Relaxed structures from a DFT study of gaseous Sr(O2CH)2; name: bis(formato)strontium

They can include metastable forms and fragments. An ion may have rearranged or come apart. Learned potentials proposed many of the starting structures.

The neutral form of Sr(O2CH)2 (2 C, 2 H, 4 O and 1 Sr atoms, singlet), relaxed in ωB97X-D3(BJ):
9
pbc="F F F"
Sr 0 0.011 -0.002
O 1.484 -1.277 -1.467
C 1.484 -0.345 -2.319
O 0.852 0.739 -2.184
H 2.074 -0.488 -3.24
O -0.286 0.74 2.322
C -1.484 0.343 2.319
O -2.049 -0.196 1.328
H -2.074 0.474 3.242

The cation of Sr(O2CH)2 (2 C, 2 H, 4 O and 1 Sr atoms, charge +1, doublet), relaxed in ωB97X-D3(BJ):
9
pbc="F F F"
Sr -0.188 -1.656 0.24
O 0.915 -0.272 -1.454
C 1.379 0.621 -2.144
O 1.935 0.467 -3.291
H 1.383 1.697 -1.874
O -0.16 -0.539 2.304
C -1.37 -0.197 2.153
O -2.039 -0.518 1.127
H -1.856 0.398 2.939

The anion of Sr(O2CH)2 (2 C, 2 H, 4 O and 1 Sr atoms, charge -1, doublet), relaxed in ωB97X-D3(BJ):
9
pbc="F F F"
Sr 0.935 -0.591 0.693
O 0.652 -1.255 -1.725
C 1.204 -0.193 -2.11
O 1.636 0.712 -1.351
H 1.319 -0.042 -3.203
O -0.482 1.147 1.851
C -1.447 0.346 1.93
O -1.444 -0.833 1.495
H -2.374 0.708 2.422
